Relaxed structures: P-6m2 InSe(0001) on Fm-3m Li2Te(111)

4 cells of InSe(0001) on 3 of Li2Te(111), with [11-20] along [1-21]; the film is strained by −1.4% and −1.4% in the plane and +1.1% along its normal. The learned potential PET-MAD placed the film on the substrate, for up to three pairs of terminations. DFT then relaxed up to 6 Å on each side of the interface, with the rest of the substrate held and the rest of the film rigid, and the same atoms of each slab alone.

The interface (32 In, 30 Li, 32 Se and 15 Te atoms), relaxed in r2SCAN+rVV10:
109
Lattice="0 7.9413 0 -6.8773 -3.9706 0 0 0 64" pbc="T T F"
Li -6.871 1.327 6.931
Li -2.286 1.327 6.931
Li -4.578 5.297 6.931
Te -6.872 -1.322 7.598
Te -4.58 2.649 7.598
Te -2.288 6.619 7.598
Li -6.87 -3.966 8.564
Li -4.577 0.005 8.564
Li -2.285 3.975 8.564
Li -2.293 -1.324 10.41
Li -4.586 2.646 10.41
Li -0.001 2.646 10.41
Te -4.585 0 11.348
Te 0 0 11.348
Te -2.292 3.971 11.348
Li -4.585 -2.647 12.284
Li -2.292 1.324 12.284
Li 0 5.294 12.284
Li -4.585 0 14.155
Li 0 0 14.155
Li -2.292 3.971 14.155
Te -4.585 -2.647 15.091
Te -2.292 1.324 15.091
Te 0 5.294 15.091
Li -2.292 -1.324 16.027
Li -4.585 2.647 16.027
Li 0 2.647 16.027
Li -4.585 -2.647 17.899
Li -2.292 1.324 17.899
Li 0 5.294 17.899
Te -4.585 2.645 18.806
Te 0 2.645 18.821
Te -2.292 6.616 18.821
Li -4.584 0.002 19.762
Li -6.871 3.964 19.76
Li -2.298 3.965 19.76
Li -4.586 2.64 21.588
Li 0 2.64 21.606
Li -2.295 6.609 21.606
Te -4.585 0.018 22.568
Te -6.853 3.947 22.564
Te -2.319 3.95 22.564
Li -4.587 -2.624 23.345
Li -2.264 1.3 23.328
Li -0.025 5.265 23.335
Se -4.565 -1.444 26.139
Se -1.165 0.601 26.143
Se -4.572 2.569 26.097
Se -1.093 4.573 26.142
In -6.859 -1.406 27.44
In -3.453 0.586 27.433
In -6.846 2.589 27.438
In -3.41 4.523 27.433
In -6.862 -1.408 30.219
In -3.432 0.575 30.216
In -6.861 2.569 30.219
In -3.42 4.543 30.216
Se -4.569 -1.406 31.512
Se -1.131 0.579 31.512
Se -4.569 2.564 31.512
Se -1.131 4.55 31.512
Se -6.855 -1.391 34.673
Se -3.416 0.594 34.673
Se -6.855 2.58 34.673
Se -3.416 4.565 34.673
In -5.709 0.594 35.971
In -2.27 2.579 35.971
In -5.709 4.564 35.971
In -2.27 6.55 35.971
In -5.709 0.583 38.755
In -2.27 2.568 38.755
In -5.709 4.553 38.755
In -2.27 6.539 38.755
Se -6.855 -1.402 40.052
Se -3.416 0.583 40.052
Se -6.855 2.568 40.052
Se -3.416 4.554 40.052
Se -4.569 -1.394 43.21
Se -1.13 0.591 43.21
Se -4.569 2.576 43.21
Se -1.13 4.562 43.21
In -6.862 -1.395 44.508
In -3.423 0.591 44.508
In -6.862 2.576 44.508
In -3.423 4.561 44.508
In -6.862 -1.406 47.292
In -3.423 0.579 47.292
In -6.862 2.564 47.292
In -3.423 4.55 47.292
Se -4.569 -1.406 48.59
Se -1.131 0.579 48.59
Se -4.569 2.564 48.59
Se -1.131 4.55 48.59
Se -6.855 -1.391 51.751
Se -3.416 0.594 51.751
Se -6.855 2.58 51.751
Se -3.416 4.565 51.751
In -5.709 0.594 53.048
In -2.27 2.579 53.048
In -5.709 4.564 53.048
In -2.27 6.55 53.048
In -5.709 0.592 55.839
In -2.27 2.577 55.839
In -5.709 4.562 55.839
In -2.27 6.548 55.839
Se -6.855 -1.394 57.136
Se -3.417 0.591 57.136
Se -6.855 2.576 57.136
Se -3.417 4.561 57.136

The strained slab of P-6m2 InSe(0001) alone (32 In and 32 Se atoms), relaxed in r2SCAN+rVV10:
64
Lattice="0 7.9413 0 -6.8773 -3.9706 0 0 0 44.8" pbc="T T F"
Se -4.568 -1.411 6.896
Se -1.13 0.574 6.895
Se -4.569 2.56 6.896
Se -1.129 4.545 6.895
In -6.861 -1.411 8.195
In -3.422 0.574 8.195
In -6.861 2.56 8.195
In -3.421 4.545 8.195
In -6.859 -1.408 10.984
In -3.421 0.577 10.985
In -6.859 2.563 10.985
In -3.421 4.548 10.984
Se -4.567 -1.408 12.281
Se -1.128 0.578 12.281
Se -4.567 2.563 12.281
Se -1.128 4.548 12.281
Se -6.852 -1.393 15.442
Se -3.413 0.593 15.442
Se -6.852 2.578 15.442
Se -3.413 4.563 15.442
In -5.706 0.592 16.74
In -2.267 2.578 16.74
In -5.706 4.563 16.74
In -2.267 6.548 16.74
In -5.706 0.581 19.524
In -2.268 2.566 19.524
In -5.706 4.552 19.524
In -2.268 6.537 19.524
Se -6.852 -1.404 20.821
Se -3.414 0.582 20.821
Se -6.852 2.567 20.821
Se -3.414 4.552 20.821
Se -4.566 -1.396 23.979
Se -1.128 0.59 23.979
Se -4.566 2.575 23.979
Se -1.128 4.56 23.979
In -6.859 -1.396 25.277
In -3.42 0.589 25.277
In -6.859 2.575 25.277
In -3.42 4.56 25.277
In -6.859 -1.408 28.061
In -3.42 0.577 28.061
In -6.859 2.563 28.061
In -3.42 4.548 28.061
Se -4.567 -1.408 29.359
Se -1.128 0.578 29.359
Se -4.567 2.563 29.359
Se -1.128 4.548 29.359
Se -6.852 -1.393 32.52
Se -3.413 0.593 32.52
Se -6.852 2.578 32.52
Se -3.413 4.563 32.52
In -5.706 0.592 33.818
In -2.267 2.578 33.818
In -5.706 4.563 33.818
In -2.267 6.548 33.818
In -5.706 0.59 36.608
In -2.268 2.575 36.608
In -5.706 4.561 36.608
In -2.268 6.546 36.608
Se -6.853 -1.396 37.905
Se -3.414 0.589 37.905
Se -6.853 2.575 37.905
Se -3.414 4.56 37.905
